Relaxed point defects in ZnTa2O6 (Pbcn)

Each is one defect in a periodic cell, named by the atoms that it adds and removes. Nearby atoms may have rearranged, and its site needn't be the most stable one. Unless it was free, the lattice is the bulk crystal's, which may come from another functional.

Cu in place of one Zn atom (CuO96Ta32Zn15, charge +1, atomic moments summing to 1.9 μB), loosely relaxed in r2SCAN:
144
Lattice="0 0 -10.1186 9.4136 0 -5.0593 0 -17.1191 0" pbc="T T T"
Cu 9.411 -15.192 -13.912
Zn 7.067 -6.807 -13.909
Ta 9.412 -3.772 -13.914
O 8.138 -16.458 -13.058
O 8.32 -13.586 -13.059
O 8.156 -10.798 -13.14
O 8.332 -2.202 -13.146
O 8.38 -7.971 -13.01
O 8.18 -4.965 -13.027
O 5.955 -12.179 -12.273
O 5.744 -9.164 -12.282
O 5.832 -3.588 -12.275
O 6.066 -0.583 -12.294
O 5.792 -14.918 -12.152
O 5.976 -6.349 -12.149
Ta 7.073 -16.155 -11.384
Ta 4.708 -13.37 -11.385
Ta 9.412 -13.343 -11.36
Zn 2.357 -10.308 -11.381
Zn 7.064 -10.308 -11.382
Ta 4.706 -7.596 -11.381
Ta 2.355 -4.787 -11.383
Ta 7.056 -4.788 -11.385
Zn 9.399 -1.781 -11.376
Zn 4.698 -1.728 -11.381
O 3.616 -14.915 -10.62
O 8.341 -14.908 -10.613
O 3.439 -6.347 -10.616
O 8.143 -6.35 -10.616
O 3.458 -12.176 -10.502
O 8.179 -12.159 -10.503
O 3.674 -9.163 -10.481
O 8.382 -9.162 -10.48
O 3.58 -3.585 -10.497
O 8.294 -3.593 -10.498
O 3.34 -0.58 -10.467
O 8.095 -0.595 -10.489
O 6.036 -16.489 -9.762
O 1.038 -7.969 -9.754
O 5.739 -7.959 -9.751
O 1.27 -16.457 -9.705
O 1.097 -13.583 -9.715
O 5.83 -13.516 -9.748
O 1.23 -4.963 -9.743
O 5.933 -4.95 -9.746
O 1.26 -10.797 -9.627
O 5.975 -10.772 -9.619
O 1.075 -2.201 -9.621
O 5.771 -2.178 -9.634
Zn 4.691 -15.368 -8.856
Zn 9.404 -15.368 -8.852
Ta 0.003 -9.526 -8.854
Ta 4.708 -9.513 -8.853
Zn 2.353 -6.808 -8.853
Zn 7.066 -6.807 -8.851
Ta 4.704 -3.758 -8.858
Ta 9.412 -3.772 -8.855
Ta 7.061 -0.955 -8.858
Ta 2.364 -12.325 -8.85
Ta 7.047 -12.319 -8.845
Ta 2.33 -0.967 -8.825
O 3.432 -10.782 -8.091
O 8.148 -10.778 -8.089
O 3.609 -2.2 -8.082
O 8.321 -2.206 -8.096
O 8.089 -16.512 -7.953
O 3.589 -13.533 -7.97
O 3.48 -4.956 -7.967
O 8.181 -4.964 -7.967
O 3.377 -16.517 -7.946
O 8.279 -13.536 -7.946
O 3.671 -7.963 -7.948
O 8.382 -7.962 -7.948
O 1.049 -14.947 -7.153
O 1.228 -12.178 -7.221
O 5.934 -12.158 -7.214
O 1.035 -9.169 -7.227
O 5.739 -9.165 -7.224
O 1.122 -3.601 -7.217
O 5.83 -3.59 -7.223
O 1.311 -0.616 -7.204
O 6.027 -0.599 -7.224
O 5.801 -14.912 -7.088
O 1.272 -6.352 -7.092
O 5.976 -6.35 -7.092
Ta 2.35 -16.17 -6.318
Ta 7.058 -16.17 -6.324
Ta 4.71 -13.367 -6.326
Zn 2.357 -10.299 -6.32
Zn 7.063 -10.305 -6.326
Ta -0.001 -7.597 -6.324
Ta 4.707 -7.596 -6.322
Ta 2.356 -4.79 -6.324
Ta 7.055 -4.79 -6.325
Zn 4.701 -1.755 -6.323
O 3.61 -14.91 -5.565
O 8.143 -6.35 -5.556
O 3.439 -6.348 -5.555
O 8.361 -14.944 -5.496
O 3.482 -12.157 -5.442
O 8.186 -12.172 -5.435
O 3.679 -9.163 -5.42
O 8.382 -9.167 -5.419
O 3.583 -3.587 -5.43
O 8.29 -3.598 -5.436
O 3.379 -0.597 -5.421
O 8.096 -0.613 -5.439
O 1.319 -16.508 -4.689
O 6.028 -16.513 -4.698
O 1.14 -13.53 -4.71
O 5.83 -13.528 -4.688
O 1.036 -7.961 -4.698
O 5.745 -7.96 -4.694
O 1.23 -4.962 -4.685
O 5.931 -4.953 -4.686
O 1.27 -10.775 -4.561
O 5.984 -10.78 -4.557
O 1.085 -2.203 -4.552
O 5.798 -2.196 -4.566
Zn 4.705 -15.369 -3.793
Ta 2.376 -12.315 -3.806
Ta 7.055 -12.326 -3.798
Ta 0.004 -9.515 -3.793
Ta 4.716 -9.512 -3.793
Zn 2.354 -6.808 -3.793
Ta 4.706 -3.757 -3.791
Ta 2.344 -0.955 -3.786
Ta 7.076 -0.965 -3.818
O 3.443 -10.772 -3.029
O 3.635 -2.181 -3.015
O 3.371 -16.494 -2.881
O 3.588 -13.52 -2.911
O 3.677 -7.961 -2.892
O 3.477 -4.953 -2.906
O 1.236 -12.163 -2.153
O 1.035 -9.165 -2.165
O 1.117 -3.594 -2.154
O 1.311 -0.597 -2.154
O 1.068 -14.91 -2.037
O 1.272 -6.351 -2.032
Ta 2.332 -16.155 -1.261
Ta 0.006 -13.341 -1.287
Ta 0.002 -7.597 -1.262
Zn 0.001 -1.782 -1.271

Cu in place of one Zn atom (CuO192Ta64Zn31, charge -1), relaxed in r2SCAN:
288
Lattice="-9.4136 0 10.1186 9.4136 0 10.1186 0 17.1191 0" pbc="T T T"
Cu 0.005 1.769 1.269
Ta 0.002 7.605 1.265
Ta 0.002 13.36 1.266
O -1.275 6.37 2.029
O -1.079 14.91 2.034
O -1.331 0.58 2.177
O -1.157 3.643 2.177
O -1.029 9.173 2.164
O -1.229 12.157 2.155
O 1.234 4.964 2.905
O 1.034 7.959 2.896
O 1.124 13.518 2.906
O 1.342 16.502 2.907
O 1.273 10.765 3.03
O 1.124 2.224 3.089
Ta 2.365 0.947 3.797
Ta -2.35 0.955 3.778
Ta 0.007 3.731 3.766
Zn -2.349 6.799 3.793
Zn 2.352 6.804 3.799
Ta 0.001 9.517 3.796
Ta -2.35 12.325 3.794
Ta 2.354 12.325 3.798
Zn 0.007 15.367 3.796
O -1.084 2.202 4.566
O 3.641 2.2 4.57
O -1.27 10.765 4.564
O 3.439 10.767 4.567
O -1.217 4.954 4.692
O 3.474 4.959 4.685
O -1.03 7.954 4.693
O 3.676 7.957 4.696
O -1.12 13.52 4.684
O 3.586 13.519 4.685
O -1.317 16.513 4.692
O 3.402 16.507 4.708
O -3.386 0.596 5.425
O 1.331 0.598 5.432
O -3.585 3.598 5.435
O -3.672 9.163 5.426
O 1.03 9.169 5.43
O -3.472 12.155 5.437
O 1.23 12.158 5.436
O 1.107 3.614 5.453
O -3.434 6.353 5.554
O 1.275 6.362 5.561
O -3.62 14.908 5.56
O 1.089 14.91 5.561
Zn -4.705 1.751 6.326
Zn 0.006 1.756 6.317
Zn 4.708 1.75 6.326
Ta -2.339 4.79 6.308
Ta 2.344 4.789 6.323
Ta -4.705 7.596 6.325
Ta -0.001 7.6 6.325
Ta 4.709 7.596 6.325
Zn -2.352 10.315 6.326
Zn 2.353 10.316 6.327
Ta -4.705 13.354 6.325
Ta -0.003 13.358 6.326
Ta 4.709 13.359 6.325
Ta -2.354 16.169 6.317
Ta 2.358 16.16 6.328
O -5.975 6.352 7.094
O -1.27 6.355 7.097
O 3.44 6.355 7.096
O -5.788 14.908 7.089
O -1.083 14.913 7.09
O 3.628 14.908 7.1
O -6.025 0.597 7.225
O -1.316 0.606 7.222
O 3.388 0.601 7.232
O -5.827 3.598 7.216
O -1.122 3.597 7.219
O 3.579 3.6 7.216
O -5.737 9.164 7.222
O -1.033 9.165 7.227
O 3.676 9.167 7.223
O -5.936 12.155 7.214
O -1.231 12.158 7.217
O 3.477 12.158 7.214
O 6.016 16.506 7.942
O -3.469 4.962 7.963
O 1.232 4.967 7.973
O 5.94 4.96 7.964
O -3.673 7.955 7.953
O 1.031 7.957 7.956
O 5.741 7.957 7.954
O -3.585 13.52 7.967
O 1.123 13.519 7.965
O 5.831 13.519 7.966
O -3.376 16.515 7.956
O 1.324 16.512 7.958
O -3.618 2.207 8.085
O 1.084 2.207 8.088
O 5.777 2.2 8.079
O -3.435 10.766 8.087
O 1.268 10.767 8.088
O 5.98 10.766 8.085
Ta -2.349 0.962 8.85
Zn -4.694 15.362 8.848
Ta 7.054 0.947 8.853
Ta -7.061 0.955 8.871
Ta 2.353 0.959 8.857
Ta -4.705 3.772 8.852
Ta 0 3.766 8.853
Ta 4.712 3.758 8.851
Zn -7.059 6.8 8.855
Zn -2.353 6.801 8.853
Zn 2.356 6.803 8.852
Zn 7.064 6.804 8.853
Ta -4.707 9.517 8.853
Ta 0 9.518 8.856
Ta 4.709 9.517 8.851
Ta -7.061 12.325 8.854
Ta -2.356 12.324 8.861
Ta 2.356 12.326 8.854
Ta 7.063 12.325 8.854
Zn 0 15.364 8.851
Zn 4.711 15.364 8.868
O -5.788 2.212 9.624
O -1.081 2.208 9.626
O 3.62 2.207 9.627
O 8.292 2.226 9.559
O -5.977 10.765 9.619
O -1.269 10.767 9.626
O 3.437 10.766 9.618
O 8.146 10.766 9.622
O -5.916 4.978 9.746
O -1.23 4.962 9.746
O 3.477 4.96 9.742
O 8.18 4.965 9.744
O -5.827 13.517 9.74
O -1.119 13.52 9.744
O 3.586 13.519 9.744
O 8.293 13.518 9.745
O -6.002 16.507 9.747
O 8.078 16.504 9.744
O -5.734 7.956 9.753
O -1.033 7.956 9.756
O 3.674 7.958 9.753
O 8.382 7.96 9.753
O -1.315 16.516 9.754
O 3.386 16.515 9.759
O -8.081 0.579 10.472
O -3.378 0.607 10.483
O 1.318 0.603 10.485
O 6.026 0.606 10.49
O -8.256 3.644 10.473
O -3.579 3.6 10.494
O 1.122 3.599 10.496
O 5.823 3.6 10.495
O -8.38 9.172 10.483
O -3.674 9.171 10.485
O 1.035 9.165 10.484
O 5.734 9.171 10.486
O -8.179 12.157 10.496
O -3.477 12.162 10.495
O 1.235 12.159 10.496
O 5.939 12.157 10.493
O -8.135 6.37 10.618
O -3.431 6.357 10.62
O 1.269 6.354 10.613
O 5.971 6.366 10.609
O -8.329 14.91 10.613
O -3.613 14.91 10.614
O 1.084 14.912 10.615
O 5.789 14.917 10.629
Zn -4.704 1.757 11.378
Zn 0.001 1.757 11.385
Zn 4.707 1.757 11.389
Ta -7.051 4.807 11.391
Ta -2.355 4.793 11.388
Ta 2.358 4.793 11.38
Ta 7.054 4.806 11.377
Ta -4.702 7.606 11.384
Ta 0.002 7.6 11.384
Ta 4.704 7.606 11.386
Zn -7.057 10.316 11.385
Zn -2.353 10.317 11.387
Zn 2.356 10.317 11.382
Zn 7.06 10.316 11.384
Ta -4.716 13.367 11.386
Ta 0.002 13.357 11.384
Ta 4.717 13.367 11.381
Ta -7.072 16.184 11.364
Ta -2.35 16.163 11.381
Ta 2.353 16.162 11.388
Ta 7.074 16.184 11.404
O -5.788 14.916 12.139
O -5.969 6.367 12.161
O -1.266 6.353 12.154
O 3.433 6.357 12.151
O -1.08 14.913 12.152
O 3.614 14.909 12.156
O -6.024 0.607 12.277
O -1.316 0.603 12.284
O 3.38 0.607 12.284
O -5.821 3.601 12.273
O -1.121 3.598 12.273
O 3.582 3.6 12.274
O -5.735 9.169 12.285
O -1.03 9.166 12.283
O 3.673 9.168 12.287
O -5.938 12.157 12.275
O -1.23 12.158 12.273
O 3.479 12.162 12.273
O -3.474 4.961 13.027
O 1.23 4.963 13.021
O 5.92 4.977 13.023
O -3.669 7.96 13.014
O 1.036 7.956 13.013
O 5.739 7.957 13.015
O -3.583 13.519 13.023
O 1.122 13.52 13.025
O 5.83 13.517 13.026
O -3.385 16.516 13.007
O 1.321 16.515 13.016
O 6.004 16.507 13.02
O -3.618 2.208 13.14
O 1.084 2.208 13.143
O 5.789 2.211 13.145
O -3.437 10.767 13.147
O 1.274 10.766 13.144
O 5.977 10.766 13.147
Ta -2.352 0.959 13.912
Ta 2.353 0.962 13.919
Ta -4.709 3.759 13.917
Ta 0.002 3.766 13.915
Ta 4.708 3.773 13.916
Zn -2.352 6.804 13.915
Zn 2.355 6.8 13.917
Ta -4.706 9.517 13.917
Ta 0.003 9.518 13.912
Ta 4.71 9.516 13.916
Ta -2.354 12.326 13.913
Ta 2.359 12.324 13.908
Zn -4.708 15.363 13.9
Zn 0.003 15.365 13.917
Zn 4.698 15.362 13.921
O -1.083 2.207 14.68
O 3.621 2.207 14.684
O -1.268 10.766 14.678
O 3.44 10.766 14.684
O -1.229 4.968 14.796
O 3.47 4.961 14.805
O -1.026 7.956 14.811
O 3.675 7.956 14.816
O -1.12 13.52 14.801
O 3.588 13.52 14.803
O -1.323 16.512 14.808
O 3.382 16.517 14.814
O -3.386 0.601 15.537
O 1.318 0.605 15.545
O 1.125 3.597 15.549
O -3.671 9.166 15.544
O 1.032 9.167 15.544
O -3.578 3.601 15.553
O -3.472 12.158 15.555
O 1.232 12.158 15.551
O -3.437 6.355 15.67
O 1.272 6.356 15.674
O -3.623 14.908 15.667
O 1.085 14.913 15.679
Ta -2.342 4.789 16.446
Ta 0.003 7.6 16.445
Zn -2.35 10.316 16.442
Zn 2.355 10.315 16.443
Ta 0.004 13.358 16.441
Ta -2.356 16.16 16.44
Zn -0.002 1.756 16.451
Ta 2.342 4.79 16.459
Ta 2.357 16.169 16.451
O -1.273 6.362 17.209
O -1.087 14.91 17.209
O -1.328 0.598 17.335
O -1.104 3.615 17.314
O -1.03 9.167 17.342
O -1.228 12.158 17.331
O 1.222 4.955 18.078
O 1.035 7.956 18.073
O 1.123 13.52 18.083
O 1.319 16.513 18.074
O 1.086 2.203 18.202
O 1.27 10.767 18.202
Ta -0.003 3.732 19.002
Ta 0.002 9.517 18.972
Zn -0.004 15.366 18.972

Cu in place of one Zn atom (CuO192Ta64Zn31, atomic moments summing to 1 μB), relaxed in r2SCAN:
288
Lattice="-9.4136 0 10.1186 9.4136 0 10.1186 0 17.1191 0" pbc="T T T"
Cu -0.003 1.858 1.269
Ta -0.002 7.602 1.264
Ta 0.005 13.35 1.26
O -1.281 6.366 2.03
O -1.072 14.913 2.029
O -1.316 0.625 2.149
O -1.157 3.644 2.187
O -1.028 9.167 2.161
O -1.23 12.156 2.15
O 1.23 4.945 2.911
O 1.033 7.951 2.894
O 1.125 13.516 2.901
O 1.334 16.495 2.888
O 1.036 2.17 2.963
O 1.274 10.761 3.027
Ta 2.341 0.949 3.773
Ta -2.343 0.96 3.779
Ta -0.018 3.764 3.798
Zn -2.359 6.807 3.798
Zn 2.35 6.803 3.799
Ta 0.002 9.515 3.793
Ta -2.35 12.324 3.791
Ta 2.356 12.321 3.794
Zn 0.007 15.36 3.792
O 3.606 2.205 4.546
O -1.08 2.208 4.568
O -1.269 10.763 4.559
O 3.44 10.764 4.565
O -1.227 4.968 4.694
O 3.476 4.959 4.684
O -1.03 7.952 4.692
O 3.674 7.952 4.696
O -1.118 13.519 4.679
O 3.586 13.52 4.68
O -1.313 16.518 4.684
O 3.385 16.521 4.681
O -3.38 0.604 5.415
O 1.322 0.604 5.413
O -3.586 3.601 5.435
O 1.132 3.582 5.42
O -3.676 9.162 5.426
O 1.03 9.16 5.426
O -3.47 12.156 5.433
O 1.232 12.156 5.433
O -3.618 14.911 5.549
O 1.269 6.347 5.56
O -3.441 6.352 5.558
O 1.089 14.912 5.554
Zn -4.702 1.75 6.319
Zn 0.007 1.753 6.323
Zn 4.706 1.758 6.319
Ta -2.359 4.795 6.332
Ta 2.352 4.787 6.322
Ta -4.712 7.6 6.327
Ta -0.003 7.599 6.325
Ta 4.706 7.597 6.324
Zn -2.352 10.314 6.323
Zn 2.352 10.312 6.324
Ta -4.703 13.353 6.32
Ta 0 13.354 6.322
Ta 4.709 13.357 6.321
Ta -2.35 16.165 6.312
Ta 2.357 16.164 6.315
O -5.98 6.35 7.098
O 3.438 6.346 7.091
O -1.274 6.354 7.097
O -5.784 14.908 7.085
O -1.082 14.913 7.084
O 3.628 14.917 7.084
O -6.022 0.596 7.217
O -1.317 0.606 7.218
O 3.388 0.608 7.217
O -5.832 3.597 7.218
O -1.123 3.6 7.214
O 3.586 3.592 7.212
O -5.741 9.161 7.225
O -1.033 9.161 7.225
O 3.675 9.161 7.221
O -5.935 12.154 7.209
O -1.23 12.157 7.213
O 3.478 12.16 7.211
O -3.376 16.514 7.948
O 1.323 16.516 7.944
O -3.478 4.959 7.97
O 1.231 4.955 7.961
O 5.935 4.96 7.967
O -3.677 7.952 7.955
O 1.031 7.952 7.954
O 5.739 7.954 7.952
O -3.583 13.52 7.964
O 1.124 13.521 7.962
O 5.83 13.521 7.963
O 6.035 16.517 7.958
O -3.62 2.206 8.084
O 1.084 2.206 8.085
O 5.806 2.209 8.094
O -3.435 10.762 8.086
O 1.269 10.766 8.085
O 5.979 10.764 8.082
Ta -2.349 0.954 8.849
Ta 2.354 0.955 8.849
Zn 7.059 6.805 8.849
Ta 4.708 9.518 8.849
Ta -7.058 12.321 8.848
Ta 7.062 12.323 8.849
Zn -4.69 15.358 8.845
Zn 0.003 15.363 8.844
Ta -7.056 0.946 8.856
Ta 7.069 0.952 8.858
Ta -4.708 3.756 8.857
Ta -0.002 3.762 8.854
Ta 4.705 3.76 8.855
Zn -7.063 6.803 8.86
Zn -2.357 6.804 8.859
Zn 2.353 6.802 8.851
Ta -4.705 9.515 8.854
Ta 0.001 9.517 8.853
Ta -2.353 12.323 8.856
Ta 2.355 12.326 8.851
Zn 4.712 15.364 8.854
O -5.787 2.2 9.621
O -1.082 2.205 9.621
O 3.625 2.203 9.617
O -5.979 10.761 9.617
O -1.268 10.765 9.623
O 3.437 10.766 9.616
O 8.145 10.764 9.62
O 8.366 2.165 9.689
O 8.176 4.941 9.75
O -5.944 4.952 9.745
O -1.234 4.958 9.745
O 3.474 4.959 9.743
O 3.673 7.955 9.749
O -5.827 13.514 9.738
O -1.119 13.519 9.741
O 3.588 13.522 9.739
O 8.294 13.515 9.741
O -6.009 16.503 9.742
O 3.385 16.513 9.747
O 8.097 16.501 9.743
O -5.738 7.949 9.753
O -1.036 7.956 9.756
O 8.38 7.952 9.751
O -1.314 16.514 9.75
O -8.076 0.583 10.467
O -3.379 0.604 10.48
O 1.321 0.603 10.478
O 6.029 0.6 10.479
O -8.297 3.581 10.51
O -3.585 3.596 10.497
O 1.12 3.597 10.495
O 5.821 3.597 10.499
O -8.378 9.159 10.479
O -3.679 9.161 10.487
O 1.033 9.16 10.482
O 5.733 9.167 10.484
O -8.178 12.151 10.492
O -3.475 12.157 10.492
O 1.236 12.158 10.494
O 5.938 12.157 10.489
O -8.152 6.344 10.616
O 1.265 6.35 10.612
O -3.439 6.35 10.62
O 5.969 6.362 10.609
O -8.323 14.903 10.604
O -3.613 14.908 10.613
O 1.087 14.911 10.609
O 5.798 14.915 10.62
Zn -4.701 1.753 11.38
Zn 0.003 1.755 11.383
Zn 4.712 1.755 11.381
Ta -7.06 4.795 11.389
Ta -2.354 4.793 11.387
Ta 2.35 4.794 11.384
Ta 7.04 4.814 11.378
Ta -4.709 7.6 11.386
Ta -0.002 7.599 11.384
Ta 4.696 7.609 11.385
Zn -7.059 10.312 11.381
Zn -2.355 10.313 11.382
Zn 2.352 10.316 11.378
Zn 7.059 10.313 11.38
Ta -4.712 13.359 11.382
Ta 0.002 13.355 11.381
Ta 4.711 13.358 11.379
Ta -7.066 16.168 11.36
Ta -2.349 16.16 11.379
Ta 2.355 16.16 11.378
Ta 7.08 16.165 11.378
O -5.786 14.913 12.138
O -1.077 14.913 12.149
O 3.626 14.914 12.149
O -5.981 6.351 12.154
O -1.271 6.35 12.155
O 3.43 6.356 12.15
O -6.028 0.604 12.272
O -1.317 0.605 12.284
O 3.386 0.606 12.275
O -5.828 3.596 12.271
O -1.125 3.597 12.278
O 3.58 3.6 12.273
O -5.742 9.159 12.286
O -1.033 9.162 12.283
O 3.671 9.165 12.283
O -5.936 12.153 12.272
O -1.229 12.157 12.27
O 3.479 12.16 12.27
O -3.478 4.958 13.026
O 1.229 4.96 13.027
O 5.92 4.975 13.025
O -3.677 7.949 13.016
O 1.031 7.952 13.013
O 5.734 7.957 13.013
O -3.583 13.517 13.02
O 1.125 13.519 13.021
O 5.832 13.521 13.021
O -3.383 16.514 13.008
O 1.324 16.513 13.008
O 6.038 16.518 13.007
O -3.625 2.203 13.147
O 1.085 2.207 13.146
O 5.79 2.211 13.146
O -3.438 10.762 13.144
O 1.272 10.762 13.143
O 5.976 10.765 13.144
Ta -2.352 0.955 13.911
Ta 2.358 0.955 13.909
Ta -4.71 3.758 13.913
Ta 0.001 3.759 13.915
Ta 4.706 3.765 13.912
Zn -2.355 6.802 13.918
Zn 2.349 6.803 13.919
Ta -4.706 9.515 13.914
Ta 0.001 9.516 13.912
Ta 4.709 9.517 13.915
Ta -2.353 12.323 13.909
Ta 2.356 12.323 13.909
Zn -4.71 15.364 13.899
Zn 0.004 15.365 13.911
Zn 4.716 15.364 13.905
O -1.083 2.203 14.683
O 3.622 2.206 14.681
O -1.27 10.762 14.677
O 3.438 10.765 14.682
O -1.231 4.952 14.812
O 3.468 4.957 14.806
O -1.03 7.95 14.812
O 3.671 7.954 14.816
O -1.121 13.518 14.797
O 3.587 13.516 14.8
O -1.32 16.514 14.812
O 3.392 16.512 14.803
O -3.388 0.604 15.541
O 1.325 0.6 15.537
O -3.672 9.156 15.54
O 1.028 9.16 15.545
O 1.231 12.154 15.549
O -3.59 3.591 15.557
O 1.117 3.595 15.562
O -3.473 12.159 15.552
O -3.438 6.344 15.678
O 1.267 6.348 15.683
O -3.622 14.916 15.67
O 1.086 14.911 15.672
Zn 0.007 1.751 16.441
Ta -2.355 4.785 16.449
Ta 2.353 4.791 16.446
Ta -0.004 7.599 16.444
Zn -2.352 10.312 16.438
Zn 2.352 10.312 16.439
Ta 0.002 13.354 16.436
Ta -2.353 16.162 16.44
Ta 2.363 16.16 16.436
O -1.271 6.344 17.213
O -1.085 14.911 17.205
O -1.319 0.607 17.341
O -1.036 9.158 17.343
O -1.23 12.156 17.327
O -1.135 3.583 17.359
O 1.228 4.953 18.094
O 1.03 7.95 18.074
O 1.124 13.517 18.078
O 1.325 16.511 18.062
O 1.084 2.2 18.205
O 1.269 10.762 18.199
Ta 0.008 3.752 18.981
Ta 0 9.516 18.971
Zn 0.007 15.359 18.96
